Relaxed surfaces of Na4Pt3O8 (R-3m)

Miller indices refer to the conventional cell with roughly a = 6.3 Å, c = 17.2 Å. A slab's termination, or an adsorbate's site, needn't be the most stable one. Unless it was free, the lattice is the bulk crystal's, which may come from another functional.

A (0001) slab (16 Na, 32 O and 12 Pt atoms), relaxed in r2SCAN:
60
Lattice="6.2115 0 0 0 10.7586 0 0 0 26.1326" pbc="T T F"
Na 0 10.687 7.686
Na 0 5.524 7.936
Na 3.106 1.902 7.963
O 1.444 0.832 9.085
O 4.767 0.832 9.085
O 0 9.117 9.116
O 3.106 3.691 9.214
O 1.702 6.128 9.173
O 4.509 6.128 9.173
O 0 3.592 9.29
O 3.106 8.934 9.26
Na 0 7.198 10.102
Pt 0 1.784 10.226
Pt 3.106 7.143 10.225
Pt 1.563 9.84 10.209
Pt 4.648 9.84 10.209
Na 3.106 1.752 10.33
Pt 1.56 4.452 10.288
Pt 4.651 4.452 10.288
O 3.106 5.36 11.234
O 0 10.75 11.153
O 1.679 8.143 11.308
O 4.533 8.143 11.308
O 3.106 10.559 11.34
O 1.392 2.708 11.384
O 4.82 2.708 11.384
O 0 5.233 11.361
Na 0 7.177 12.639
Na 3.106 1.718 12.762
Na 3.106 8.941 13.045
Na 0 3.611 13.088
Na 0 0.075 13.37
Na 3.106 5.375 13.494
O 1.714 9.843 14.748
O 4.497 9.843 14.748
O 0 1.993 14.792
O 1.427 4.409 14.825
O 4.784 4.409 14.825
O 3.106 7.318 14.771
O 0 7.192 14.898
O 3.106 1.801 14.98
Na 0 0.041 15.803
Pt 1.545 8.099 15.844
Pt 4.666 8.099 15.844
Pt 3.106 0.009 15.907
Pt 1.542 2.712 15.923
Pt 4.669 2.712 15.923
Pt 0 5.409 15.908
Na 3.106 5.354 16.03
O 3.106 8.96 16.843
O 0 3.618 16.872
O 0 8.861 16.919
O 1.662 0.961 17.047
O 4.55 0.961 17.047
O 3.106 3.434 17.017
O 1.403 6.424 16.959
O 4.808 6.424 16.959
Na 3.106 7.028 18.197
Na 0 10.65 18.17
Na 3.106 1.865 18.447

A (0001) slab (8 Na, 16 O and 6 Pt atoms), relaxed in r2SCAN with the first 11 atoms held:
30
Lattice="6.2115 0 0 -3.1057 5.3793 0 0 0 25.7754" pbc="T T F"
O 0 0 11.184
O -1.419 2.767 11.349
O 1.419 2.767 11.349
O 0 5.225 11.349
Na 3.106 1.793 12.709
Na 0 3.586 13.066
Na 0 0 13.423
O 0 1.948 14.784
O -1.419 4.405 14.784
O 1.419 4.405 14.784
O 3.106 1.793 14.948
Na 0 0 7.647
Na 3.106 1.793 7.858
O 1.435 0.829 9.128
O 4.776 0.829 9.128
O 3.106 3.722 9.128
O 0 3.586 9.285
Pt 0 1.804 10.241
Pt -1.544 4.477 10.241
Pt 1.544 4.477 10.241
Na 3.106 1.793 10.276
Na 0 0 15.851
Pt 3.106 0 15.903
Pt -1.553 2.69 15.903
Pt 1.553 2.69 15.903
O 0 3.586 16.849
O 1.677 0.968 16.957
O 4.535 0.968 16.957
O 3.106 3.443 16.957
Na 0 0 18.269

A (01-12) slab (24 Na, 48 O and 18 Pt atoms), relaxed in r2SCAN with the first 30 atoms held:
90
Lattice="6.6973 0 0 0 12.423 0 0 0 27.3541" pbc="T T F"
Na 6.372 3.106 11.953
Na 6.372 9.317 11.953
O 4.124 0 12.651
O 4.124 6.211 12.651
O 1.51 0 12.934
Pt 2.845 1.553 12.902
O 4.18 3.106 12.87
Pt 2.845 4.659 12.902
O 1.51 6.211 12.934
Pt 2.845 7.764 12.902
O 4.18 9.317 12.87
Pt 2.845 10.87 12.902
O 1.566 3.106 13.152
O 1.566 9.317 13.152
Na 6.015 0 13.85
Na 6.015 6.211 13.85
O 2.864 1.687 14.945
O 2.864 4.525 14.945
O 2.864 7.898 14.945
O 2.864 10.736 14.945
Na 1.405 0 15.173
Pt 1.405 3.106 15.173
Na 4.753 3.106 15.173
Na 1.405 6.211 15.173
Pt 1.405 9.317 15.173
Na 4.753 9.317 15.173
O 6.643 1.687 15.401
O 6.643 4.525 15.401
O 6.643 7.898 15.401
O 6.643 10.736 15.401
O 0.498 3.105 8.125
O 0.498 9.317 8.125
O 4.63 3.106 8.28
O 4.63 9.317 8.28
O 0.592 0 8.432
Pt 5.96 1.577 8.448
Pt 5.96 4.634 8.448
O 0.592 6.211 8.432
Pt 5.96 7.788 8.448
Pt 5.96 10.846 8.448
Na 2.428 1.568 8.509
Na 2.43 4.644 8.508
Na 2.428 7.78 8.509
Na 2.43 10.856 8.508
O 4.569 0 8.628
O 4.569 6.211 8.628
O 5.757 1.399 10.505
Na 4.187 3.106 10.546
O 5.757 4.813 10.505
O 5.757 7.61 10.505
Na 4.187 9.317 10.546
O 5.757 11.024 10.505
Pt 4.317 0 10.645
Pt 4.317 6.211 10.645
Na 0.934 0 10.76
O 2.845 1.385 10.834
O 2.845 4.827 10.833
Na 0.934 6.211 10.76
O 2.845 7.596 10.834
O 2.845 11.038 10.833
Na 3.345 0 16.599
Na 3.345 6.211 16.599
O 5.363 0 17.191
O 1.229 3.106 17.238
O 5.363 6.211 17.191
O 1.229 9.317 17.238
O 1.197 0 17.4
Pt 6.566 1.535 17.408
Pt 6.566 4.677 17.408
O 1.197 6.212 17.4
Pt 6.566 7.746 17.408
Pt 6.566 10.888 17.408
O 5.284 3.106 17.473
O 5.284 9.317 17.473
Na 3.177 3.106 18.52
Na 3.177 9.317 18.52
O 6.433 1.293 19.392
O 6.433 4.918 19.392
O 6.433 7.505 19.392
O 6.433 11.13 19.392
Na 1.694 0 19.746
Na 1.694 6.211 19.746
Pt 4.945 0 19.814
Pt 4.945 6.211 19.814
O 3.798 1.433 20.001
O 3.798 4.779 20.001
O 3.798 7.644 20.001
O 3.798 10.99 20.001
Na 5.405 3.106 20.269
Na 5.405 9.317 20.269
